Relaxed structures from a DFT study of Ir(PF3)4 adsorbed on Ir(111)

They can include metastable forms and reference structures, such as a clean host or a free molecule. Learned potentials proposed many of the starting structures, and made any amorphous part.

A slab (F12Ir151P4), relaxed in rev-vdW-DF2 with the first 100 atoms held:
167
Lattice="13.643 0 0 -6.8215 11.8152 0 0 0 30" pbc="T T F"
Ir 1.364 0.788 6
Ir 4.093 0.788 6
Ir 6.821 0.788 6
Ir 9.55 0.788 6
Ir 12.279 0.788 6
Ir 0 3.151 6
Ir 2.729 3.151 6
Ir 5.457 3.151 6
Ir 8.186 3.151 6
Ir 10.914 3.151 6
Ir -1.364 5.514 6
Ir 1.364 5.514 6
Ir 4.093 5.514 6
Ir 6.822 5.514 6
Ir 9.55 5.514 6
Ir -2.729 7.877 6
Ir 0 7.877 6
Ir 2.729 7.877 6
Ir 5.457 7.877 6
Ir 8.186 7.877 6
Ir -4.093 10.24 6
Ir -1.364 10.24 6
Ir 1.364 10.24 6
Ir 4.093 10.24 6
Ir 6.822 10.24 6
Ir 0 0 8.228
Ir 2.729 0 8.228
Ir 5.457 0 8.228
Ir 8.186 0 8.228
Ir 10.914 0 8.228
Ir -1.364 2.363 8.228
Ir 1.364 2.363 8.228
Ir 4.093 2.363 8.228
Ir 6.822 2.363 8.228
Ir 9.55 2.363 8.228
Ir -2.729 4.726 8.228
Ir 0 4.726 8.228
Ir 2.729 4.726 8.228
Ir 5.457 4.726 8.228
Ir 8.186 4.726 8.228
Ir -4.093 7.089 8.228
Ir -1.364 7.089 8.228
Ir 1.364 7.089 8.228
Ir 4.093 7.089 8.228
Ir 6.821 7.089 8.228
Ir -5.457 9.452 8.228
Ir -2.729 9.452 8.228
Ir 0 9.452 8.228
Ir 2.729 9.452 8.228
Ir 5.457 9.452 8.228
Ir 0 1.575 10.456
Ir 2.729 1.575 10.456
Ir 5.457 1.575 10.456
Ir 8.186 1.575 10.456
Ir 10.914 1.575 10.456
Ir -1.364 3.938 10.456
Ir 1.364 3.938 10.456
Ir 4.093 3.938 10.456
Ir 6.822 3.938 10.456
Ir 9.55 3.938 10.456
Ir -2.729 6.301 10.456
Ir 0 6.301 10.456
Ir 2.729 6.301 10.456
Ir 5.457 6.301 10.456
Ir 8.186 6.301 10.456
Ir -4.093 8.665 10.456
Ir -1.364 8.665 10.456
Ir 1.364 8.665 10.456
Ir 4.093 8.665 10.456
Ir 6.821 8.665 10.456
Ir -5.457 11.027 10.456
Ir -2.729 11.027 10.456
Ir 0 11.027 10.456
Ir 2.729 11.027 10.456
Ir 5.457 11.027 10.456
Ir 1.364 0.788 12.684
Ir 4.093 0.788 12.684
Ir 6.821 0.788 12.684
Ir 9.55 0.788 12.684
Ir 12.279 0.788 12.684
Ir 0 3.151 12.684
Ir 2.729 3.151 12.684
Ir 5.457 3.151 12.684
Ir 8.186 3.151 12.684
Ir 10.914 3.151 12.684
Ir -1.364 5.514 12.684
Ir 1.364 5.514 12.684
Ir 4.093 5.514 12.684
Ir 6.822 5.514 12.684
Ir 9.55 5.514 12.684
Ir -2.729 7.877 12.684
Ir 0 7.877 12.684
Ir 2.729 7.877 12.684
Ir 5.457 7.877 12.684
Ir 8.186 7.877 12.684
Ir -4.093 10.24 12.684
Ir -1.364 10.24 12.684
Ir 1.364 10.24 12.684
Ir 4.093 10.24 12.684
Ir 6.822 10.24 12.684
Ir 2.72 0.005 14.925
Ir 5.452 0 14.902
Ir -1.365 2.37 14.926
Ir 1.359 2.354 14.909
Ir 4.079 2.35 14.905
Ir 6.817 2.357 14.896
Ir 9.556 2.358 14.897
Ir -2.713 4.717 14.927
Ir -0.013 4.715 14.925
Ir 2.727 4.723 14.889
Ir 5.457 4.721 14.895
Ir 8.187 4.729 14.892
Ir -1.366 7.09 14.893
Ir 1.369 7.089 14.889
Ir 4.102 7.097 14.896
Ir 6.824 7.096 14.898
Ir 9.544 7.094 14.895
Ir 8.16 9.446 14.938
Ir -2.739 9.457 14.906
Ir 0 9.454 14.894
Ir 2.738 9.454 14.899
Ir 5.474 9.458 14.932
Ir -6.815 11.802 14.922
Ir 1.371 11.813 14.9
Ir 4.108 11.81 14.907
Ir -0.017 1.57 17.102
Ir 5.474 1.572 17.08
Ir 8.181 1.576 17.084
Ir 10.882 1.565 17.067
Ir 6.828 3.93 17.077
Ir 9.523 3.93 17.073
Ir -1.364 3.951 17.138
Ir 1.379 3.982 17.062
Ir 4.106 3.953 17.072
Ir -2.735 6.325 17.074
Ir 0.006 6.332 17.072
Ir 2.724 6.308 17.079
Ir 5.428 6.263 17.051
Ir 8.211 6.27 17.073
Ir -4.071 8.662 17.083
Ir -1.362 8.667 17.083
Ir 1.361 8.668 17.079
Ir 4.06 8.667 17.082
Ir -2.704 11.016 17.085
Ir 0.008 11.028 17.082
Ir 2.73 11.024 17.085
Ir 2.759 1.617 17.195
Ir -5.432 11.008 17.156
Ir 5.456 11.039 17.178
Ir 6.803 8.614 17.296
F -1.308 3.966 19.109
P 2.106 1.568 19.318
Ir 0.304 0.203 19.375
P 6.56 8.11 19.386
F 6.058 6.684 19.841
F 1.826 2.969 20.017
F 11.056 1.687 20.081
F 3.278 1.132 20.312
F 7.828 8.149 20.313
F 5.553 8.936 20.262
P 12.442 1.23 20.654
F -4.318 10.28 21.095
P -5.683 11.04 21.187
F -0.793 2.51 21.445
F 11.889 0.383 21.865
F 7.162 10.054 22.111
F 1.524 0.252 22.318

A slab (F12Ir151P4), relaxed in rev-vdW-DF2 with the first 100 atoms held:
167
Lattice="13.643 0 0 -6.8215 11.8152 0 0 0 30" pbc="T T F"
Ir 1.364 0.788 6
Ir 4.093 0.788 6
Ir 6.821 0.788 6
Ir 9.55 0.788 6
Ir 12.279 0.788 6
Ir 0 3.151 6
Ir 2.729 3.151 6
Ir 5.457 3.151 6
Ir 8.186 3.151 6
Ir 10.914 3.151 6
Ir -1.364 5.514 6
Ir 1.364 5.514 6
Ir 4.093 5.514 6
Ir 6.822 5.514 6
Ir 9.55 5.514 6
Ir -2.729 7.877 6
Ir 0 7.877 6
Ir 2.729 7.877 6
Ir 5.457 7.877 6
Ir 8.186 7.877 6
Ir -4.093 10.24 6
Ir -1.364 10.24 6
Ir 1.364 10.24 6
Ir 4.093 10.24 6
Ir 6.822 10.24 6
Ir 0 0 8.228
Ir 2.729 0 8.228
Ir 5.457 0 8.228
Ir 8.186 0 8.228
Ir 10.914 0 8.228
Ir -1.364 2.363 8.228
Ir 1.364 2.363 8.228
Ir 4.093 2.363 8.228
Ir 6.822 2.363 8.228
Ir 9.55 2.363 8.228
Ir -2.729 4.726 8.228
Ir 0 4.726 8.228
Ir 2.729 4.726 8.228
Ir 5.457 4.726 8.228
Ir 8.186 4.726 8.228
Ir -4.093 7.089 8.228
Ir -1.364 7.089 8.228
Ir 1.364 7.089 8.228
Ir 4.093 7.089 8.228
Ir 6.821 7.089 8.228
Ir -5.457 9.452 8.228
Ir -2.729 9.452 8.228
Ir 0 9.452 8.228
Ir 2.729 9.452 8.228
Ir 5.457 9.452 8.228
Ir 0 1.575 10.456
Ir 2.729 1.575 10.456
Ir 5.457 1.575 10.456
Ir 8.186 1.575 10.456
Ir 10.914 1.575 10.456
Ir -1.364 3.938 10.456
Ir 1.364 3.938 10.456
Ir 4.093 3.938 10.456
Ir 6.822 3.938 10.456
Ir 9.55 3.938 10.456
Ir -2.729 6.301 10.456
Ir 0 6.301 10.456
Ir 2.729 6.301 10.456
Ir 5.457 6.301 10.456
Ir 8.186 6.301 10.456
Ir -4.093 8.665 10.456
Ir -1.364 8.665 10.456
Ir 1.364 8.665 10.456
Ir 4.093 8.665 10.456
Ir 6.821 8.665 10.456
Ir -5.457 11.027 10.456
Ir -2.729 11.027 10.456
Ir 0 11.027 10.456
Ir 2.729 11.027 10.456
Ir 5.457 11.027 10.456
Ir 1.364 0.788 12.684
Ir 4.093 0.788 12.684
Ir 6.821 0.788 12.684
Ir 9.55 0.788 12.684
Ir 12.279 0.788 12.684
Ir 0 3.151 12.684
Ir 2.729 3.151 12.684
Ir 5.457 3.151 12.684
Ir 8.186 3.151 12.684
Ir 10.914 3.151 12.684
Ir -1.364 5.514 12.684
Ir 1.364 5.514 12.684
Ir 4.093 5.514 12.684
Ir 6.822 5.514 12.684
Ir 9.55 5.514 12.684
Ir -2.729 7.877 12.684
Ir 0 7.877 12.684
Ir 2.729 7.877 12.684
Ir 5.457 7.877 12.684
Ir 8.186 7.877 12.684
Ir -4.093 10.24 12.684
Ir -1.364 10.24 12.684
Ir 1.364 10.24 12.684
Ir 4.093 10.24 12.684
Ir 6.822 10.24 12.684
Ir 0 0 14.89
Ir 2.733 -0.001 14.891
Ir 5.474 0.005 14.916
Ir 8.191 0.018 14.917
Ir 10.913 0.012 14.89
Ir 1.366 2.361 14.889
Ir 4.109 2.357 14.888
Ir 12.269 2.371 14.914
Ir -0.001 4.722 14.894
Ir 2.74 4.722 14.89
Ir 5.473 4.713 14.918
Ir 10.897 4.719 14.919
Ir -1.369 7.082 14.889
Ir 1.367 7.087 14.866
Ir 4.099 7.087 14.896
Ir 6.824 7.071 14.913
Ir 9.543 7.079 14.889
Ir -5.455 9.449 14.89
Ir 5.461 9.45 14.889
Ir -2.727 9.453 14.889
Ir 0.001 9.455 14.894
Ir 2.727 9.46 14.891
Ir 6.846 2.379 14.973
Ir 9.527 2.372 14.97
Ir 8.192 4.697 14.974
Ir 10.945 1.526 17.087
Ir 0.015 1.556 17.075
Ir 2.719 1.57 17.078
Ir 5.398 1.571 17.09
Ir -1.303 3.942 17.052
Ir 1.381 3.942 17.069
Ir 4.056 3.914 17.064
Ir -2.723 6.344 17.068
Ir 0.019 6.319 17.06
Ir 2.704 6.307 17.059
Ir 5.429 6.357 17.052
Ir 8.214 6.357 17.09
Ir 1.374 8.639 17.061
Ir -4.089 8.677 17.079
Ir -1.373 8.651 17.07
Ir 4.082 8.676 17.069
Ir 6.831 8.684 17.076
Ir -5.457 11.028 17.076
Ir -2.75 11.021 17.077
Ir -0.031 10.97 17.055
Ir 2.764 11.004 17.066
Ir 5.468 11.02 17.075
Ir 8.149 1.46 17.345
Ir 6.743 4.026 17.342
Ir 9.666 3.964 17.346
F -1.554 4.279 19.317
F 5.26 5.966 19.311
F 0.402 11.017 19.314
P 7.65 0.849 19.511
Ir 8.187 3.149 19.536
P 10.45 3.828 19.512
P 6.467 4.768 19.51
F 6.244 1.022 20.242
F 10.999 2.523 20.244
F 7.324 5.896 20.241
F 8.649 0.363 20.649
F 5.543 4.149 20.646
F 10.37 4.937 20.649
P 8.186 3.149 21.741
F 7.072 2.354 22.503
F 9.431 2.582 22.505
F 8.054 4.512 22.504

A slab (F12Ir151P4), relaxed in rev-vdW-DF2 with the first 100 atoms held:
167
Lattice="13.643 0 0 -6.8215 11.8152 0 0 0 30" pbc="T T F"
Ir 1.364 0.788 6
Ir 4.093 0.788 6
Ir 6.821 0.788 6
Ir 9.55 0.788 6
Ir 12.279 0.788 6
Ir 0 3.151 6
Ir 2.729 3.151 6
Ir 5.457 3.151 6
Ir 8.186 3.151 6
Ir 10.914 3.151 6
Ir -1.364 5.514 6
Ir 1.364 5.514 6
Ir 4.093 5.514 6
Ir 6.822 5.514 6
Ir 9.55 5.514 6
Ir -2.729 7.877 6
Ir 0 7.877 6
Ir 2.729 7.877 6
Ir 5.457 7.877 6
Ir 8.186 7.877 6
Ir -4.093 10.24 6
Ir -1.364 10.24 6
Ir 1.364 10.24 6
Ir 4.093 10.24 6
Ir 6.822 10.24 6
Ir 0 0 8.228
Ir 2.729 0 8.228
Ir 5.457 0 8.228
Ir 8.186 0 8.228
Ir 10.914 0 8.228
Ir -1.364 2.363 8.228
Ir 1.364 2.363 8.228
Ir 4.093 2.363 8.228
Ir 6.822 2.363 8.228
Ir 9.55 2.363 8.228
Ir -2.729 4.726 8.228
Ir 0 4.726 8.228
Ir 2.729 4.726 8.228
Ir 5.457 4.726 8.228
Ir 8.186 4.726 8.228
Ir -4.093 7.089 8.228
Ir -1.364 7.089 8.228
Ir 1.364 7.089 8.228
Ir 4.093 7.089 8.228
Ir 6.821 7.089 8.228
Ir -5.457 9.452 8.228
Ir -2.729 9.452 8.228
Ir 0 9.452 8.228
Ir 2.729 9.452 8.228
Ir 5.457 9.452 8.228
Ir 0 1.575 10.456
Ir 2.729 1.575 10.456
Ir 5.457 1.575 10.456
Ir 8.186 1.575 10.456
Ir 10.914 1.575 10.456
Ir -1.364 3.938 10.456
Ir 1.364 3.938 10.456
Ir 4.093 3.938 10.456
Ir 6.822 3.938 10.456
Ir 9.55 3.938 10.456
Ir -2.729 6.301 10.456
Ir 0 6.301 10.456
Ir 2.729 6.301 10.456
Ir 5.457 6.301 10.456
Ir 8.186 6.301 10.456
Ir -4.093 8.665 10.456
Ir -1.364 8.665 10.456
Ir 1.364 8.665 10.456
Ir 4.093 8.665 10.456
Ir 6.821 8.665 10.456
Ir -5.457 11.027 10.456
Ir -2.729 11.027 10.456
Ir 0 11.027 10.456
Ir 2.729 11.027 10.456
Ir 5.457 11.027 10.456
Ir 1.364 0.788 12.684
Ir 4.093 0.788 12.684
Ir 6.821 0.788 12.684
Ir 9.55 0.788 12.684
Ir 12.279 0.788 12.684
Ir 0 3.151 12.684
Ir 2.729 3.151 12.684
Ir 5.457 3.151 12.684
Ir 8.186 3.151 12.684
Ir 10.914 3.151 12.684
Ir -1.364 5.514 12.684
Ir 1.364 5.514 12.684
Ir 4.093 5.514 12.684
Ir 6.822 5.514 12.684
Ir 9.55 5.514 12.684
Ir -2.729 7.877 12.684
Ir 0 7.877 12.684
Ir 2.729 7.877 12.684
Ir 5.457 7.877 12.684
Ir 8.186 7.877 12.684
Ir -4.093 10.24 12.684
Ir -1.364 10.24 12.684
Ir 1.364 10.24 12.684
Ir 4.093 10.24 12.684
Ir 6.822 10.24 12.684
Ir 5.459 0 14.897
Ir -1.362 2.361 14.901
Ir 1.367 2.362 14.897
Ir 4.096 2.365 14.901
Ir 6.822 2.364 14.901
Ir 9.551 2.361 14.895
Ir -2.727 4.726 14.899
Ir 0.003 4.725 14.901
Ir 2.733 4.726 14.898
Ir 5.457 4.747 14.935
Ir 8.186 4.727 14.9
Ir -4.093 7.089 14.898
Ir -1.363 7.09 14.895
Ir 1.368 7.088 14.901
Ir 4.103 7.088 14.91
Ir 6.818 7.088 14.914
Ir 2.744 9.445 14.922
Ir 5.466 9.444 14.907
Ir 8.169 9.438 14.936
Ir -2.73 9.452 14.901
Ir 0.002 9.451 14.897
Ir -6.818 11.812 14.898
Ir -4.091 11.814 14.899
Ir 1.366 11.813 14.897
Ir 4.097 11.811 14.903
Ir 0.002 1.581 17.081
Ir 2.73 1.578 17.088
Ir 5.457 1.572 17.084
Ir 8.188 1.574 17.086
Ir 10.913 1.58 17.085
Ir -1.364 3.939 17.084
Ir 1.362 3.934 17.083
Ir 4.086 3.93 17.088
Ir 6.828 3.921 17.072
Ir 9.559 3.932 17.078
Ir -2.721 6.3 17.082
Ir -0.005 6.3 17.082
Ir 2.72 6.291 17.067
Ir 8.202 6.304 17.072
Ir -4.078 8.66 17.083
Ir -1.365 8.665 17.087
Ir 1.347 8.669 17.075
Ir 4.08 8.667 17.113
Ir -5.445 11.045 17.073
Ir -2.725 11.028 17.083
Ir -0.001 11.028 17.084
Ir 2.723 11.037 17.084
Ir 5.45 11.041 17.069
Ir 5.464 6.304 17.182
Ir 6.82 8.671 17.182
F 2.579 6.362 19.825
F 6.014 10.994 19.836
F 6.517 4.295 19.927
F 8.483 5.692 19.894
F -5.415 9.989 19.939
F 2.505 8.768 20.022
Ir 5.726 7.624 20.259
P 6.725 9.653 20.296
P 6.973 5.747 20.358
P 3.467 7.562 20.357
F 6.874 10.13 21.814
F 7.276 5.341 21.866
F 2.977 7.418 21.865
P 5.736 7.648 22.478
F 5.151 6.413 23.232
F 7.109 7.76 23.21
F 4.959 8.78 23.218
